Relaxed crystal structures

Ti4Cr2Ge5 (Ibam), relaxed in PBEsol:
{"group": "Ibam", "cell": {"a": 7.759, "b": 16.344, "c": 4.982}, "sites": [["Ti", "8j", 0.1054, 0.1436, 0], ["Ti", "8j", 0.2387, 0.4357, 0], ["Cr", "8g", 0, 0.3074, 0.25], ["Ge", "4a", 0, 0, 0.25], ["Ge", "8j", 0.0974, 0.5722, 0], ["Ge", "8j", 0.2029, 0.7855, 0]]}
